Relaxed structures: La2PdSi3

In La2PdSi3, one Si atom in 12 was replaced by As or Pb. All runs used one cell of 24 atoms, in which the atoms and the lattice relaxed.

La2PdSi3 (P6/mmm), relaxed in r2SCAN:
{"group": "P6/mmm", "cell": {"a": 8.319, "c": 4.411}, "sites": [["La", "1a", 0, 0, 0], ["La", "3f", 0, 0.5, 0], ["Pd", "2d", "1/3", "2/3", 0.5], ["Si", "6m", 0.1654, 0.3308, 0.5]]}

La2PdSi3 (P6/mmm), relaxed in PBEsol:
{"group": "P6/mmm", "cell": {"a": 8.262, "c": 4.317}, "sites": [["La", "1a", 0, 0, 0], ["La", "3f", 0, 0.5, 0], ["Pd", "2d", "1/3", "2/3", 0.5], ["Si", "6m", 0.1655, 0.331, 0.5]]}

La2PdSi3 (P6/mmm), relaxed in HSE06:
{"group": "P6/mmm", "cell": {"a": 8.309, "c": 4.379}, "sites": [["La", "1a", 0, 0, 0], ["La", "3f", 0, 0.5, 0], ["Pd", "2d", "1/3", "2/3", 0.5], ["Si", "6m", 0.1655, 0.331, 0.5]]}

As substituting for Si in La2PdSi3 (P6/mmm), 1 in 12, relaxed in r2SCAN:
24
Lattice="8.3224 0 0 -4.1612 7.2095 0 0 0 8.8382" pbc="T T T"
Si 2.144 1.167 2.21
Si 6.178 1.167 2.21
As 0 2.357 2.21
Pd 4.161 2.426 2.21
Si 4.161 4.834 2.21
Pd 0 4.874 2.21
Si -2.107 6.009 2.21
Si 2.107 6.009 2.21
La 2.085 3.608 4.429
La 6.237 3.608 4.429
La 0 7.204 4.448
La 4.161 7.205 4.428
Si 2.061 1.194 6.629
Si 6.261 1.194 6.629
Si 0 2.388 6.629
Pd 4.161 2.405 6.629
Pd 0 4.803 6.629
Si 4.161 4.822 6.629
Si -2.101 6.016 6.629
Si 2.101 6.016 6.629
La 2.085 3.608 8.828
La 6.237 3.608 8.828
La 0 7.204 8.809
La 4.161 7.205 8.83

As substituting for Si in La2PdSi3 (P6/mmm), 1 in 12, relaxed in PBEsol:
24
Lattice="8.2677 0 0 -4.1339 7.1648 0 0 0 8.6445" pbc="T T T"
Si 2.128 1.161 2.161
Si 6.14 1.161 2.161
As 0 2.349 2.161
Pd 4.134 2.412 2.161
Pd 0 4.835 2.161
Si 4.134 4.801 2.161
Si -2.091 5.972 2.161
Si 2.091 5.972 2.161
La 2.071 3.585 4.331
La 6.197 3.585 4.331
La -4.134 7.164 4.327
La 0 7.158 4.348
Si 2.05 1.187 6.483
Si 6.218 1.187 6.483
Si 0 2.374 6.483
Pd 4.134 2.389 6.483
Pd 0 4.774 6.483
Si 4.134 4.79 6.483
Si -2.085 5.978 6.483
Si 2.085 5.978 6.483
La 2.071 3.585 8.635
La 6.197 3.585 8.635
La -4.134 7.164 8.64
La 0 7.158 8.619

As substituting for Si in La2PdSi3 (P6/mmm), 1 in 12, relaxed in HSE06:
24
Lattice="8.3056 0 0 -4.1528 7.1962 0 0 0 8.7834" pbc="T T T"
Si 2.138 1.167 2.196
Si 6.168 1.167 2.196
As 0 2.353 2.196
Pd 4.153 2.42 2.196
Si 4.153 4.823 2.196
Pd 0 4.857 2.196
Si -2.102 5.999 2.196
Si 2.102 5.999 2.196
La 2.082 3.602 4.401
La 6.224 3.602 4.401
La 0 7.191 4.421
La 4.153 7.191 4.401
Si 2.058 1.192 6.588
Si 6.248 1.192 6.588
Si 0 2.385 6.588
Pd 4.153 2.401 6.588
Pd 0 4.795 6.588
Si 4.153 4.813 6.588
Si -2.096 6.006 6.588
Si 2.096 6.006 6.588
La 2.082 3.602 8.774
La 6.224 3.602 8.774
La 0 7.191 8.754
La 4.153 7.191 8.774

Pb substituting for Si in La2PdSi3 (P6/mmm), 1 in 12, relaxed in r2SCAN:
24
Lattice="8.4356 0 0 -4.2178 7.2963 0 0 0 8.835" pbc="T T T"
Si 2.248 1.128 2.209
Si 6.187 1.128 2.209
Pb 0 2.448 2.209
Pd 4.218 2.469 2.209
Si 4.218 4.883 2.209
Pd 0 5.093 2.209
Si -2.144 6.08 2.209
Si 2.144 6.08 2.209
La 2.155 3.662 4.45
La 6.281 3.662 4.45
La 0 7.273 4.451
La 4.218 7.254 4.452
Si 2.083 1.205 6.626
Si 6.353 1.205 6.626
Si 0 2.413 6.626
Pd 4.218 2.42 6.626
Pd 0 4.85 6.626
Si 4.218 4.878 6.626
Si -2.123 6.084 6.626
Si 2.123 6.084 6.626
La 2.155 3.662 8.802
La 6.281 3.662 8.802
La 0 7.273 8.801
La 4.218 7.254 8.8

Pb substituting for Si in La2PdSi3 (P6/mmm), 1 in 12, relaxed in PBEsol:
24
Lattice="8.3804 0 0 -4.1902 7.2488 0 0 0 8.6399" pbc="T T T"
Si 2.234 1.123 2.16
Si 6.146 1.123 2.16
Pb 0 2.428 2.16
Pd 4.19 2.454 2.16
Si 4.19 4.849 2.16
Pd 0 5.054 2.16
Si -2.134 6.039 2.16
Si 2.134 6.039 2.16
La 2.143 3.64 4.353
La 6.237 3.64 4.353
La 0 7.225 4.355
La 4.19 7.205 4.353
Si 2.07 1.198 6.48
Si 6.311 1.198 6.48
Si 0 2.4 6.48
Pd 4.19 2.404 6.48
Pd 0 4.821 6.48
Si 4.19 4.847 6.48
Si -2.107 6.044 6.48
Si 2.107 6.044 6.48
La 2.143 3.64 8.607
La 6.237 3.64 8.607
La 0 7.225 8.605
La 4.19 7.205 8.607

Pb substituting for Si in La2PdSi3 (P6/mmm), 1 in 12, relaxed in HSE06:
24
Lattice="8.4207 0 0 -4.2104 7.2845 0 0 0 8.7779" pbc="T T T"
Si 2.242 1.129 2.194
Si 6.179 1.129 2.194
Pb 0 2.437 2.194
Pd 4.21 2.463 2.194
Si 4.21 4.875 2.194
Pd 0 5.072 2.194
Si -2.137 6.07 2.194
Si 2.137 6.07 2.194
La 2.15 3.658 4.419
La 6.27 3.658 4.419
La 4.21 7.241 4.425
La 0 7.264 4.423
Si 2.079 1.204 6.583
Si 6.342 1.204 6.583
Si 0 2.41 6.583
Pd 4.21 2.417 6.583
Pd 0 4.842 6.583
Si 4.21 4.87 6.583
Si -2.118 6.075 6.583
Si 2.118 6.075 6.583
La 2.15 3.658 8.747
La 6.27 3.658 8.747
La 4.21 7.241 8.742
La 0 7.264 8.744
